Relaxed structures: Fm-3m ThP(100) on F-43m ZnSe(110)

4 cells of ThP(100) on 3 of ZnSe(110), with [001] along [001]; the film is strained by +2.3% and −3.6% in the plane and +0.4% along its normal. The learned potential PET-MAD placed the film on the substrate, for up to three pairs of terminations. DFT then relaxed up to 6 Å on each side of the interface, with the rest of the substrate held and the rest of the film rigid, and the same atoms of each slab alone.

The interface (16 P, 30 Se, 16 Th and 30 Zn atoms), relaxed in r2SCAN+rVV10:
92
Lattice="0 5.6447 0 -11.9743 0 0 0 0 43.2" pbc="T T F"
Se -7.986 4.357 6.795
Se -3.995 4.357 6.795
Se -0.003 4.357 6.795
Zn -9.983 3.236 7.427
Zn -5.992 3.236 7.427
Zn -2 3.236 7.427
Zn -7.982 5.633 8.864
Zn -3.991 5.633 8.864
Zn 0.001 5.633 8.864
Se -9.979 1.408 8.965
Se -5.988 1.408 8.965
Se -1.996 1.408 8.965
Se -7.982 4.252 10.92
Se -3.991 4.252 10.92
Se 0 4.252 10.92
Zn -9.977 2.833 10.963
Zn -5.986 2.833 10.963
Zn -1.994 2.833 10.963
Zn -7.983 0 12.933
Zn -3.991 0 12.933
Zn 0 0 12.933
Se -9.979 1.411 12.933
Se -5.987 1.411 12.933
Se -1.996 1.411 12.933
Zn -9.979 2.822 14.929
Zn -5.987 2.822 14.929
Zn -1.996 2.822 14.929
Se -7.983 4.234 14.929
Se -3.991 4.234 14.929
Se 0 4.234 14.929
Zn -7.983 0 16.924
Zn -3.991 0 16.924
Zn 0 0 16.924
Se -9.979 1.411 16.924
Se -5.987 1.411 16.924
Se -1.996 1.411 16.924
Zn -9.979 2.822 18.92
Zn -5.987 2.822 18.92
Zn -1.996 2.822 18.92
Se -7.983 4.234 18.92
Se -3.991 4.234 18.92
Se 0 4.234 18.92
Zn -3.991 0.054 20.833
Se -9.978 1.425 20.949
Se -6.019 1.381 20.878
Se -1.962 1.381 20.878
Zn -11.927 5.594 20.978
Zn -8.029 5.594 20.978
Zn -6.027 2.844 22.805
Zn -1.954 2.844 22.805
Se -3.99 4.22 22.77
Zn -9.978 2.749 23.04
Se -11.969 4.208 23.023
Se -7.987 4.208 23.024
Zn -3.99 0.355 24.293
Se -9.978 1.063 24.836
Se -5.952 1.575 24.874
Se -2.028 1.574 24.874
Zn -7.759 5.522 25.162
Zn -0.222 5.519 25.164
P -7.011 0.087 27.593
P -0.971 0.088 27.595
Th -9.978 0.158 27.641
Th -6.947 2.914 27.61
Th -1.034 2.914 27.609
Th -3.99 0.228 27.679
P -9.978 3.004 27.747
P -3.991 3.056 27.698
P -9.978 0.134 30.529
P -3.991 0.144 30.529
P -6.98 2.943 30.509
P -1.002 2.943 30.509
Th -6.99 0.118 30.576
Th -0.992 0.118 30.577
Th -9.978 2.952 30.62
Th -3.991 2.968 30.598
Th -9.978 0.143 33.48
P -6.988 0.143 33.493
Th -3.99 0.143 33.48
P -1.001 0.143 33.493
P -9.982 2.965 33.493
Th -6.984 2.966 33.48
P -3.994 2.965 33.493
Th -0.997 2.966 33.48
Th -6.989 0.136 36.281
Th -1.002 0.136 36.281
Th -9.982 2.959 36.281
Th -3.995 2.959 36.281
P -9.981 0.138 36.488
P -3.994 0.138 36.488
P -6.987 2.96 36.488
P -1 2.96 36.488

The strained slab of Fm-3m ThP(100) alone (16 P and 16 Th atoms), relaxed in r2SCAN+rVV10:
32
Lattice="0 5.6447 0 -11.9743 0 0 0 0 22.4" pbc="T T F"
P -6.98 0.022 6.711
P -0.993 0.022 6.711
P -9.974 2.844 6.711
P -3.987 2.844 6.711
Th -9.974 0.022 6.938
Th -3.987 0.022 6.938
Th -6.98 2.845 6.938
Th -0.993 2.845 6.938
P -9.974 0.024 9.739
Th -6.981 0.024 9.737
P -3.987 0.024 9.74
Th -0.994 0.024 9.737
Th -9.975 2.847 9.737
P -6.981 2.847 9.739
Th -3.987 2.847 9.737
P -0.994 2.847 9.739
Th -9.973 0.027 12.648
Th -3.986 0.027 12.648
Th -6.98 2.849 12.648
Th -0.993 2.849 12.648
P -6.984 0.026 12.66
P -0.996 0.026 12.66
P -9.977 2.849 12.66
P -3.99 2.849 12.66
Th -6.985 0.02 15.448
Th -0.998 0.02 15.448
Th -9.978 2.842 15.448
Th -3.991 2.842 15.448
P -9.976 0.021 15.655
P -3.989 0.021 15.655
P -6.983 2.844 15.655
P -0.996 2.844 15.655
